Relaxed structures from a DFT study of an N vacancy near the interface of Al2O3 on Al0.25Ga0.75N(0001)

They can include metastable forms and reference structures, such as a clean host or a free molecule. Learned potentials proposed many of the starting structures, and made any amorphous part.

A periodic cell (Al71Ga56H4N74O79, charge +2, net moment 1 μB), relaxed in HSE06:
284
Lattice="11.4785 0 0 -0.4415 11.47 0 -0.3357 -0.4538 23.5157" pbc="T T T"
N 3.484 0.892 0.025
N 5.569 3.183 0.042
N 2.518 4.002 0.119
N 7.837 5.496 0.074
N 0.795 10.094 0.074
N 0.352 1.684 0.217
N 8.719 2.404 0.164
N 10.95 4.791 0.159
N 4.705 6.294 0.212
N 6.914 8.6 0.193
N 6.529 0.168 0.331
N 1.73 7.082 0.293
N 10.039 7.844 0.328
N 3.94 9.335 0.263
N 9.111 10.93 0.326
Al 5.168 1.46 0.736
Ga 2.176 2.182 0.735
Ga 7.342 3.72 0.698
Ga 10.471 2.997 0.778
Ga 4.311 4.467 0.771
Ga 1.226 5.258 0.83
Ga 9.563 6.006 0.826
Ga 6.533 6.771 0.786
Ga 2.56 10.627 0.77
Ga 10.951 11.34 0.817
Al 8.278 0.72 0.89
Al 3.482 7.578 0.857
Ga 0.351 8.353 0.861
Ga 8.664 9.099 0.899
Al 5.659 9.839 0.872
N 5.167 1.392 2.685
N 2.149 2.167 2.715
N 10.511 2.964 2.726
N 7.393 3.722 2.697
N 4.31 4.486 2.734
N 6.519 6.793 2.743
N 3.396 7.556 2.745
N 2.548 10.665 2.733
N 8.239 0.679 2.77
N 1.238 5.298 2.778
N 9.607 6.009 2.777
N 0.39 8.302 2.803
N 8.723 9.086 2.818
N 5.656 9.886 2.76
N 10.945 11.366 2.761
Al 6.501 0.178 3.341
Al 3.439 0.927 3.341
Ga 5.635 3.191 3.323
Ga 3.865 9.361 3.35
Ga 0.361 1.691 3.362
Ga 8.73 2.471 3.361
Ga 2.548 3.971 3.354
Ga 10.946 4.742 3.39
Ga 7.827 5.497 3.364
Ga 4.75 6.279 3.355
Al 1.68 7.041 3.384
Ga 10.066 7.802 3.386
Ga 6.953 8.572 3.405
Ga 0.805 10.11 3.401
Ga 9.161 10.883 3.395
N 6.526 0.168 5.25
N 3.406 0.887 5.273
N 0.314 1.711 5.328
N 8.785 2.467 5.324
N 5.647 3.205 5.291
N 2.547 3.967 5.314
N 7.814 5.53 5.322
N 4.797 6.302 5.32
N 1.668 7.025 5.287
N 10.039 7.825 5.341
N 3.842 9.374 5.308
N 10.93 4.695 5.355
N 6.994 8.548 5.361
N 0.827 10.115 5.353
N 9.178 10.827 5.352
Ga 8.296 0.67 5.918
Ga 5.184 1.42 5.885
Ga 2.094 2.186 5.935
Ga 7.42 3.722 5.92
Ga 4.323 4.497 5.894
Ga 9.607 6.015 5.923
Al 6.535 6.791 5.91
Ga 3.433 7.568 5.916
Ga 0.349 8.315 5.936
Al 8.74 9.072 5.928
Ga 5.638 9.85 5.903
Al 2.552 10.613 5.914
Ga -0.086 -0.094 5.963
Al 10.505 2.946 5.952
Ga 1.224 5.245 5.952
N 4.278 4.477 7.848
N 6.543 6.784 7.805
N 8.766 9.081 7.83
N 2.574 10.593 7.838
N -0.045 -0.067 7.93
N 8.302 0.691 7.885
N 5.17 1.427 7.865
N 2.069 2.21 7.947
N 10.508 2.886 7.874
N 7.442 3.679 7.887
N 1.26 5.21 7.939
N 9.626 5.994 7.872
N 3.442 7.607 7.88
N 0.358 8.301 7.893
N 5.596 9.852 7.858
Ga 3.405 0.907 8.403
Ga 5.634 3.22 8.432
Ga 4.769 6.283 8.412
Ga 6.978 8.594 8.425
Ga 6.525 0.164 8.462
Al 0.334 1.669 8.547
Al 8.757 2.432 8.466
Al 2.578 3.96 8.479
Ga 10.915 4.701 8.502
Ga 7.853 5.504 8.468
Ga 1.687 7.039 8.504
Ga 10.069 7.775 8.504
Al 3.872 9.361 8.46
Ga 0.81 10.074 8.537
Ga 9.206 10.865 8.493
N 4.78 6.256 10.344
N 6.496 0.161 10.416
N 8.779 2.451 10.365
N 5.599 3.24 10.393
N 2.66 3.955 10.403
N 7.826 5.508 10.429
N 6.961 8.665 10.365
N 3.868 9.419 10.365
N 9.236 10.858 10.447
O 3.358 0.856 10.484
N 0.329 1.658 10.514
N 10.888 4.673 10.479
N 1.709 7.016 10.488
N 10.082 7.737 10.459
N 0.876 10.033 10.511
Ga 7.41 3.701 10.928
Ga 1.234 5.198 10.893
Ga 6.524 6.844 10.949
Al 10.464 2.916 11.05
Al 4.383 4.544 10.979
Ga 3.509 7.587 10.956
Ga 8.766 9.08 11
Al 5.628 9.874 10.954
Ga 8.312 0.652 11.051
Ga 5.274 1.476 11.091
Ga 2.056 2.266 11.116
Al 2.563 10.561 11.129
Ga -0.048 -0.212 11.19
Ga 9.56 5.987 11.168
Ga 0.352 8.232 11.162
H 8.292 0.678 12.591
O 1.102 5.005 12.727
O 6.634 7.289 12.724
O 5.397 9.884 12.696
O 7.259 3.348 12.781
O 4.696 4.71 12.77
O 3.909 7.495 12.761
O 9.091 8.929 12.824
O 10.38 2.977 12.889
O 2.633 10.826 12.908
O 1.889 2.447 12.974
O 9.065 6.071 13.028
O -0.217 10.696 12.984
O 0.237 7.843 13.074
Al 8.191 7.612 13.555
Al 0.456 3.607 13.687
Al 5.375 8.281 13.676
Al 8.727 2.858 13.755
Al 5.692 3.521 13.753
Al 3.98 6.069 13.782
Al 0.815 6.352 13.835
Al 4.23 10.725 13.759
Al 10.585 9.184 13.961
Al 1.119 11.148 14.211
O 8.623 1.29 14.608
Al 2.712 2.411 14.568
O 2.414 6.162 14.639
O 5.438 0.569 14.665
O -0.302 5.175 14.696
O 6.983 8.539 14.725
Al 9.337 5.683 14.817
O 4.147 3.486 14.856
O 5.107 6.761 14.907
O 4.334 9.351 14.85
O 0.368 0.801 15.03
O 9.642 7.569 14.992
O 2.95 0.731 15.116
O 6.66 2.972 15.141
O 8.99 3.952 15.062
O 0.716 9.641 15.128
O 9.443 10.202 15.101
Al 10.108 0.458 15.244
O 1.265 3.162 15.288
Al 6.973 1.106 15.397
O 7.522 5.866 15.53
Al 7.967 9.566 15.811
Al 6.509 7.251 16.01
Al 7.494 4.179 16.222
Al 4.434 0.786 16.325
O 7.179 11.019 16.339
Al 2.4 6.428 16.401
Al -0.177 4.97 16.515
Al 4.062 9.08 16.539
Al 0.548 1.907 16.559
Al 4.367 3.903 16.636
O 10.275 1.352 16.734
O 2.557 8.166 16.68
O 9.715 5.753 16.83
O 0.734 6.39 16.778
Al 0.972 9.087 16.78
Al 9.621 7.541 16.921
O 6.085 1.331 16.984
O 7.965 8.206 16.955
O 3.768 2.315 17.13
O 5.31 7.964 17.211
O 5.933 4.459 17.274
O 3.237 5.15 17.268
O 10.77 8.837 17.318
O 3.944 10.697 17.273
O -0.085 3.465 17.409
O 8.5 3.763 17.678
Al 7.103 0.285 17.889
Al 9.532 2.389 17.922
O 1.468 1.326 18.001
O 1.544 9.803 18.364
O 8.444 1.101 18.592
Al 9.054 5.3 18.606
Al 3.277 2.262 18.846
O 9.694 7.149 18.87
Al 5.053 7.61 18.942
Al 10.263 9.248 19.005
Al 1.51 -0.08 19.106
Al 5.874 4.579 19.119
O 5.875 10.719 19.073
O 2.102 3.614 19.205
O 3.724 8.751 19.249
O 8.659 10.052 19.208
Al 4.059 10.585 19.215
O -0.653 10.959 19.206
Al 0.276 3.39 19.286
O 10.695 4.894 19.34
Al 2.909 5.249 19.266
O 4.624 5.945 19.297
O 1.665 6.583 19.331
O 10.515 2.12 19.393
Al 9.812 0.42 19.545
O 3.379 0.539 19.452
O 4.778 3.205 19.529
Al 1.931 8.386 19.538
O 7.524 5.142 19.603
Al -0.201 6.6 19.701
Al 7.087 9.634 19.735
O 6.477 8.04 19.807
O 0.102 8.438 19.965
O 1.577 -0.343 21.022
O 6.713 2.039 21.221
O 0.518 3.548 21.188
O 3.024 5.055 21.177
O 3.961 10.541 21.186
O 9.278 0.555 21.273
O 3.384 2.211 21.416
Al 5.213 2.861 21.447
O 5.773 4.696 21.402
O 10.762 6.252 21.434
O 2.036 8.59 21.351
O 8.944 3.782 21.477
Al 7.581 5.057 21.544
O 7.218 9.697 21.501
Al 3.165 0.381 21.566
O 7.994 6.856 21.616
O 4.806 7.571 21.6
O 10.004 9.202 21.619
Al 0.465 9.527 21.645
Al 2.214 3.565 21.75
Al 8.322 2.056 21.789
Al 10.589 4.451 21.794
Al 6.607 8.01 21.763
Al 4.449 5.827 21.864
Al 3.656 8.934 21.914
Al 9.608 7.461 22.018
Al 8.737 10.414 22.021
H 0.007 1.208 22.713
H 6.225 -0.311 22.822
H 1.372 6.648 22.789

A periodic cell (Al71Ga56H4N74O79, charge +1), relaxed in HSE06:
284
Lattice="11.4785 0 0 -0.4415 11.47 0 -0.3357 -0.4538 23.5157" pbc="T T T"
N 3.484 0.893 0.022
N 5.569 3.184 0.043
N 2.519 4.003 0.113
N 7.838 5.497 0.074
N 0.795 10.094 0.073
N 0.352 1.685 0.215
N 8.72 2.404 0.163
N 10.95 4.791 0.152
N 4.703 6.295 0.216
N 6.914 8.6 0.192
N 6.529 0.169 0.327
N 1.73 7.084 0.292
N 10.038 7.844 0.326
N 3.94 9.335 0.261
N 9.111 10.93 0.325
Al 5.168 1.461 0.736
Ga 2.177 2.185 0.733
Ga 7.342 3.722 0.699
Ga 10.471 2.999 0.777
Ga 4.31 4.467 0.772
Ga 1.226 5.258 0.826
Ga 9.563 6.006 0.825
Ga 6.533 6.771 0.788
Ga 2.561 10.629 0.77
Ga 10.951 11.342 0.819
Al 8.277 0.721 0.89
Al 3.481 7.581 0.861
Ga 0.35 8.355 0.862
Ga 8.663 9.1 0.9
Al 5.658 9.841 0.871
N 5.167 1.396 2.681
N 2.151 2.171 2.71
N 10.512 2.968 2.724
N 7.393 3.727 2.695
N 4.31 4.491 2.732
N 6.519 6.8 2.743
N 3.396 7.563 2.747
N 2.548 10.67 2.731
N 8.238 0.683 2.767
N 1.239 5.303 2.774
N 9.608 6.014 2.774
N 0.39 8.307 2.802
N 8.722 9.092 2.818
N 5.656 9.892 2.757
N 10.945 11.371 2.761
Al 6.5 0.184 3.345
Al 3.44 0.932 3.345
Ga 5.634 3.195 3.327
Ga 0.364 1.696 3.364
Ga 8.729 2.475 3.364
Ga 2.548 3.975 3.358
Ga 10.947 4.747 3.39
Ga 7.827 5.503 3.366
Ga 4.75 6.284 3.359
Al 1.681 7.046 3.386
Ga 10.065 7.808 3.389
Ga 6.95 8.58 3.411
Ga 3.866 9.368 3.359
Ga 0.806 10.116 3.406
Ga 9.16 10.889 3.4
N 6.524 0.178 5.249
N 3.407 0.895 5.268
N 0.317 1.718 5.325
N 8.786 2.474 5.322
N 5.647 3.211 5.287
N 2.548 3.973 5.312
N 7.814 5.542 5.319
N 4.797 6.311 5.319
N 1.669 7.034 5.286
N 10.039 7.836 5.341
N 3.844 9.386 5.313
N 10.932 4.704 5.35
N 6.991 8.562 5.364
N 0.829 10.124 5.354
N 9.175 10.837 5.354
Ga 8.289 0.678 5.932
Ga 5.182 1.428 5.904
Ga 2.099 2.19 5.948
Ga 7.418 3.731 5.923
Ga 4.326 4.503 5.901
Ga 9.608 6.024 5.925
Al 6.534 6.804 5.914
Ga 3.435 7.579 5.923
Ga 0.35 8.324 5.942
Al 8.739 9.082 5.936
Ga 5.638 9.87 5.924
Al 2.554 10.627 5.929
Ga -0.087 -0.085 5.968
Al 10.508 2.954 5.951
Ga 1.227 5.252 5.956
N 4.28 4.488 7.844
N 6.542 6.803 7.804
N 8.764 9.092 7.833
N 2.575 10.608 7.845
N -0.047 -0.058 7.93
N 8.294 0.704 7.892
N 5.163 1.441 7.864
N 2.071 2.217 7.946
N 10.514 2.898 7.864
N 7.447 3.695 7.874
N 1.264 5.221 7.937
N 9.631 6.008 7.868
N 3.445 7.622 7.882
N 0.36 8.311 7.894
N 5.597 9.882 7.876
Ga 4.77 6.291 8.418
Ga 6.972 8.616 8.438
Ga 6.509 0.205 8.528
Ga 3.412 0.92 8.466
Al 8.76 2.448 8.459
Ga 5.639 3.223 8.46
Al 2.584 3.966 8.481
Ga 10.918 4.711 8.503
Ga 7.853 5.519 8.464
Ga 1.69 7.05 8.511
Ga 10.069 7.788 8.509
Al 3.872 9.378 8.473
Ga 0.813 10.086 8.544
Ga 9.201 10.88 8.499
Al 0.337 1.68 8.55
N 8.794 2.473 10.343
N 4.78 6.272 10.343
N 5.629 3.271 10.376
N 2.666 3.957 10.398
N 7.839 5.544 10.416
N 6.953 8.69 10.375
N 3.866 9.436 10.375
N 9.235 10.868 10.45
N 6.485 0.222 10.476
O 3.278 0.842 10.47
N 0.321 1.667 10.507
N 10.895 4.686 10.476
N 1.713 7.022 10.49
N 10.083 7.753 10.461
N 0.867 10.032 10.514
Ga 7.424 3.731 10.909
Ga 1.247 5.197 10.891
Ga 6.522 6.861 10.949
Ga 8.315 0.682 11.045
Al 10.467 2.924 11.045
Al 4.403 4.542 10.973
Ga 3.514 7.601 10.964
Ga 8.761 9.095 11.005
Al 5.625 9.922 10.969
Ga 2.07 2.253 11.104
Al 2.555 10.588 11.125
Ga -0.049 -0.202 11.19
Ga 9.566 6 11.165
Ga 0.354 8.239 11.164
Ga 5.367 1.597 11.432
H 8.389 0.742 12.586
O 7.319 3.375 12.748
O 1.102 4.997 12.722
O 6.629 7.296 12.727
O 5.389 9.885 12.711
O 4.692 4.691 12.759
O 3.911 7.478 12.766
O 9.085 8.93 12.83
O 10.386 2.973 12.883
O 2.613 10.81 12.915
O 1.854 2.428 12.963
O 9.068 6.082 13.025
O -0.226 10.688 12.987
O 0.236 7.834 13.076
Al 5.622 3.295 13.608
Al 8.183 7.611 13.555
Al 8.724 2.841 13.736
Al 0.458 3.591 13.672
Al 5.359 8.278 13.678
Al 4.01 6.033 13.773
Al 0.826 6.342 13.829
Al 4.213 10.728 13.765
Al 10.582 9.174 13.962
Al 1.12 11.129 14.208
Al 2.7 2.381 14.539
O 8.628 1.278 14.624
O 2.428 6.146 14.629
O 5.44 0.495 14.748
O -0.303 5.17 14.689
O 6.979 8.538 14.733
O 4.114 3.447 14.84
Al 9.332 5.671 14.805
O 4.306 9.334 14.846
O 5.102 6.761 14.916
O 0.37 0.777 15.044
O 8.981 3.94 15.048
O 9.642 7.561 14.995
O 2.944 0.711 15.118
O 6.637 2.925 15.077
O 0.716 9.621 15.13
O 9.443 10.19 15.114
Al 10.108 0.446 15.252
O 1.256 3.143 15.28
Al 6.974 1.099 15.41
O 7.531 5.863 15.538
Al 7.964 9.559 15.82
Al 6.507 7.24 16.004
Al 7.465 4.149 16.163
Al 4.441 0.771 16.334
Al 2.413 6.416 16.385
O 7.188 11.011 16.365
Al -0.168 4.962 16.499
Al 4.064 9.071 16.534
Al 0.551 1.899 16.555
Al 4.351 3.877 16.592
O 10.278 1.344 16.744
O 2.563 8.151 16.693
O 9.728 5.743 16.833
O 0.746 6.381 16.766
Al 0.976 9.066 16.778
Al 9.62 7.53 16.911
O 6.096 1.341 17.009
O 7.967 8.199 16.963
O 3.771 2.297 17.139
O 5.918 4.431 17.236
O 5.315 7.963 17.215
O 3.235 5.131 17.26
O 10.774 8.821 17.321
O 3.947 10.682 17.289
O -0.076 3.465 17.409
O 8.483 3.75 17.648
Al 7.103 0.283 17.902
Al 9.52 2.383 17.918
O 1.465 1.322 18.009
O 1.544 9.792 18.365
O 8.444 1.096 18.608
Al 9.047 5.283 18.581
Al 3.283 2.255 18.848
O 9.69 7.14 18.872
Al 5.055 7.601 18.94
Al 10.262 9.235 19.001
Al 1.51 -0.089 19.105
Al 5.874 4.562 19.071
O 5.876 10.713 19.086
O 2.106 3.606 19.211
O 8.662 10.044 19.214
Al 4.06 10.573 19.215
O -0.652 10.949 19.207
Al 0.276 3.383 19.277
O 10.682 4.88 19.347
Al 2.912 5.241 19.251
O 4.631 5.932 19.28
O 1.66 6.572 19.33
O 3.725 8.738 19.263
O 10.512 2.118 19.39
Al 9.817 0.416 19.545
O 3.38 0.531 19.459
O 4.787 3.199 19.533
Al 1.929 8.374 19.537
O 7.515 5.127 19.587
Al -0.21 6.59 19.696
Al 7.089 9.624 19.733
O 6.476 8.032 19.81
O 0.1 8.429 19.967
O 1.577 -0.349 21.023
O 6.712 2.03 21.226
O 0.517 3.543 21.185
O 3.027 5.054 21.171
O 3.961 10.534 21.189
O 9.283 0.552 21.275
O 3.386 2.209 21.413
Al 5.216 2.864 21.442
O 5.773 4.693 21.42
O 10.762 6.249 21.434
O 2.033 8.582 21.352
O 8.939 3.778 21.474
Al 7.576 5.052 21.535
O 7.221 9.69 21.501
Al 3.166 0.378 21.561
O 7.993 6.85 21.611
O 4.806 7.563 21.601
O 10.005 9.197 21.621
Al 0.464 9.522 21.644
Al 2.216 3.565 21.741
Al 8.323 2.052 21.788
Al 10.586 4.447 21.783
Al 6.607 8.004 21.762
Al 4.449 5.821 21.869
Al 3.654 8.927 21.91
Al 9.607 7.456 22.016
Al 8.739 10.41 22.02
H 0.006 1.208 22.711
H 6.224 -0.309 22.82
H 1.373 6.653 22.789

A periodic cell (Al71Ga56H4N74O79, net moment 1 μB), relaxed in HSE06:
284
Lattice="11.4785 0 0 -0.4415 11.47 0 -0.3357 -0.4538 23.5157" pbc="T T T"
N 3.489 0.885 0.017
N 5.574 3.18 0.046
N 2.527 3.999 0.12
N 10.948 4.795 0.119
N 7.84 5.497 0.072
N 0.799 10.09 0.068
N 0.356 1.681 0.205
N 8.724 2.399 0.155
N 4.707 6.292 0.211
N 6.918 8.592 0.187
N 6.535 0.163 0.32
N 1.732 7.082 0.288
N 10.038 7.844 0.332
N 3.944 9.329 0.254
N 9.114 10.92 0.33
Al 5.173 1.458 0.727
Ga 2.182 2.179 0.725
Ga 7.348 3.719 0.686
Ga 10.477 3.006 0.754
Ga 4.316 4.465 0.768
Ga 1.22 5.254 0.808
Ga 9.569 5.999 0.811
Ga 6.535 6.764 0.782
Ga 2.564 10.624 0.76
Ga 10.956 11.339 0.812
Al 8.284 0.719 0.88
Al 3.484 7.575 0.853
Ga 0.353 8.352 0.858
Ga 8.663 9.093 0.901
Al 5.662 9.834 0.86
N 5.173 1.393 2.671
N 2.155 2.168 2.7
N 10.52 2.968 2.709
N 7.402 3.727 2.684
N 4.311 4.492 2.727
N 6.521 6.798 2.738
N 3.397 7.561 2.74
N 5.659 9.887 2.746
N 2.552 10.668 2.722
N 8.246 0.682 2.757
N 1.241 5.301 2.763
N 9.614 6.013 2.766
N 0.394 8.307 2.8
N 8.724 9.089 2.818
N 10.952 11.37 2.756
Al 6.508 0.179 3.327
Al 3.445 0.93 3.332
Ga 8.738 2.475 3.35
Ga 5.641 3.199 3.308
Ga 2.549 3.972 3.349
Ga 0.37 1.697 3.359
Ga 10.951 4.746 3.383
Ga 7.833 5.503 3.355
Ga 4.751 6.284 3.354
Al 1.682 7.042 3.38
Ga 10.069 7.805 3.384
Ga 6.953 8.577 3.405
Ga 3.867 9.367 3.35
Ga 0.813 10.116 3.403
Ga 9.166 10.888 3.392
N 6.539 0.168 5.223
N 3.418 0.896 5.249
N 0.329 1.72 5.321
N 8.793 2.474 5.309
N 5.655 3.227 5.262
N 2.548 3.966 5.304
N 10.934 4.705 5.343
N 7.818 5.546 5.309
N 4.797 6.315 5.312
N 1.671 7.03 5.281
N 10.042 7.838 5.336
N 3.843 9.388 5.304
N 9.183 10.835 5.344
N 6.994 8.559 5.357
N 0.838 10.127 5.352
Ga 8.297 0.678 5.917
Ga 5.201 1.433 5.856
Al 10.515 2.955 5.947
Ga 7.426 3.735 5.907
Ga 4.322 4.505 5.887
Ga 9.611 6.025 5.921
Al 6.535 6.803 5.909
Ga 3.434 7.583 5.919
Ga 0.355 8.325 5.938
Al 8.741 9.084 5.93
Ga 5.639 9.867 5.909
Al 2.564 10.641 5.93
Ga -0.082 -0.082 5.964
Ga 2.116 2.179 5.963
Ga 1.231 5.245 5.956
N 5.233 1.462 7.784
N 4.27 4.493 7.829
N 6.537 6.803 7.798
N 8.758 9.097 7.828
N 2.586 10.627 7.844
N -0.048 -0.054 7.922
N 8.307 0.702 7.875
N 10.517 2.9 7.856
N 7.459 3.707 7.858
N 1.263 5.212 7.934
N 9.628 6.013 7.863
N 3.438 7.626 7.876
N 0.359 8.316 7.889
N 5.591 9.873 7.858
N 2.098 2.195 7.957
Ga 5.647 3.246 8.41
Ga 4.761 6.293 8.413
Ga 6.966 8.614 8.435
Ga 6.525 0.19 8.482
Ga 3.513 0.934 8.543
Al 8.762 2.447 8.452
Al 2.582 3.948 8.503
Ga 10.913 4.713 8.505
Ga 7.85 5.523 8.465
Ga 1.684 7.044 8.507
Ga 10.064 7.793 8.502
Al 3.864 9.384 8.469
Ga 0.82 10.101 8.526
Ga 9.205 10.884 8.502
Al 0.346 1.682 8.555
N 8.761 2.47 10.334
N 5.586 3.267 10.345
N 4.76 6.269 10.335
N 6.457 0.201 10.442
N 2.639 3.937 10.412
N 7.802 5.527 10.415
N 6.929 8.691 10.37
N 3.837 9.43 10.375
N 9.208 10.878 10.449
N 0.256 1.68 10.493
N 10.866 4.698 10.473
N 1.689 7.017 10.482
N 10.052 7.755 10.451
N 0.837 10.044 10.496
Ga 5.003 1.485 10.866
Ga 7.383 3.7 10.904
Ga 1.23 5.175 10.894
Al 10.434 2.939 11.047
Al 4.365 4.54 10.984
Ga 6.498 6.857 10.958
Ga 3.49 7.583 10.969
Ga 8.739 9.106 10.999
Al 5.596 9.915 10.981
Ga 8.268 0.692 11.053
Ga 0.325 8.234 11.142
Ga -0.071 -0.171 11.19
Ga 2.053 2.145 11.159
Ga 9.529 6.001 11.169
Al 2.505 10.529 11.156
H 8.313 0.712 12.592
O 7.31 3.349 12.734
O 4.722 4.748 12.749
O 1.127 5.013 12.72
O 6.606 7.345 12.721
O 5.347 9.904 12.723
O 4.673 1.996 12.767
O 3.881 7.484 12.769
O 9.075 8.961 12.822
O 10.371 2.998 12.871
O 2.612 10.768 12.905
O 9.004 6.113 13.007
O 0.235 7.886 13.049
O -0.231 10.734 12.995
O 1.805 2.475 13.074
Al 5.665 3.338 13.593
Al 8.164 7.648 13.554
Al 8.727 2.85 13.749
Al 0.461 3.608 13.701
Al 5.332 8.291 13.689
Al 3.996 6.039 13.788
Al 0.83 6.384 13.789
Al 4.188 10.737 13.823
Al 10.578 9.202 13.946
Al 3.295 2.15 13.961
Al 1.127 11.164 14.215
O 8.688 1.278 14.624
O -0.371 5.352 14.599
O 2.411 6.168 14.643
O 6.972 8.559 14.75
O 5.539 0.421 14.8
O 4.156 3.481 14.834
Al 9.324 5.704 14.796
O 5.106 6.78 14.907
O 4.261 9.312 14.862
O 3.09 0.672 14.979
O 9.011 3.957 15.048
O 9.595 7.598 14.99
O 0.431 0.792 15.101
O 6.694 2.904 15.061
O 0.746 9.646 15.127
O 9.477 10.197 15.117
Al 10.158 0.45 15.277
Al 7.045 1.086 15.431
O 0.799 3.362 15.434
O 7.52 5.853 15.539
Al 8.009 9.541 15.838
Al 6.51 7.24 16.004
Al 7.49 4.135 16.173
Al 4.507 0.753 16.345
Al -0.131 4.744 16.348
Al 2.356 6.345 16.414
O 7.266 11.008 16.402
Al 4.03 9.028 16.548
Al 0.529 1.936 16.578
Al 4.342 3.842 16.575
O 2.516 8.099 16.722
O 10.291 1.291 16.796
O 9.744 5.69 16.825
Al 0.985 9.102 16.775
O 0.737 6.151 16.861
Al 9.641 7.471 16.91
O 6.147 1.332 17.026
O 7.985 8.175 16.979
O 3.804 2.253 17.136
O 5.919 4.401 17.22
O 5.308 7.945 17.218
O 3.262 5.101 17.277
O 10.802 8.775 17.305
O 3.947 10.659 17.29
O -0.226 3.418 17.58
O 8.476 3.707 17.667
Al 7.155 0.283 17.925
O 1.494 1.334 18.018
Al 9.593 2.39 17.969
O 1.559 9.802 18.363
Al 9.069 5.245 18.563
O 8.472 1.102 18.656
Al 3.252 2.232 18.816
O 9.719 7.114 18.865
Al 5.059 7.583 18.941
Al 5.878 4.542 19.04
Al 10.272 9.208 18.979
Al 1.512 -0.088 19.107
O 5.892 10.702 19.083
O 2.096 3.593 19.222
Al 2.919 5.218 19.243
O 8.675 10.017 19.219
Al 4.073 10.566 19.209
O -0.643 10.923 19.189
O 4.64 5.918 19.29
O 3.732 8.728 19.259
Al 0.263 3.36 19.351
O 1.675 6.561 19.356
O 3.389 0.521 19.47
O 10.534 2.063 19.497
O 4.777 3.193 19.53
O 10.627 4.843 19.515
Al 1.935 8.364 19.528
Al 9.832 0.388 19.568
O 7.513 5.118 19.575
Al -0.194 6.573 19.7
Al 7.098 9.605 19.728
O 6.48 8.016 19.81
O 0.11 8.427 19.958
O 1.577 -0.351 21.022
O 6.705 2.006 21.227
O 0.536 3.526 21.225
O 3.037 5.04 21.175
O 3.973 10.525 21.188
O 9.274 0.522 21.294
O 2.039 8.583 21.346
O 3.396 2.2 21.427
Al 5.215 2.857 21.419
O 5.779 4.679 21.429
Al 3.176 0.371 21.549
O 8.921 3.768 21.482
Al 7.576 5.043 21.516
O 10.808 6.29 21.465
O 7.225 9.671 21.498
O 8.007 6.84 21.607
O 4.812 7.554 21.6
O 10.013 9.193 21.627
Al 0.467 9.514 21.633
Al 10.58 4.466 21.715
Al 8.322 2.038 21.775
Al 2.232 3.555 21.75
Al 6.614 7.988 21.757
Al 4.457 5.81 21.86
Al 3.661 8.919 21.903
Al 9.617 7.457 22.021
Al 8.737 10.389 22.027
H 0.013 1.205 22.702
H 6.228 -0.312 22.812
H 1.366 6.652 22.785
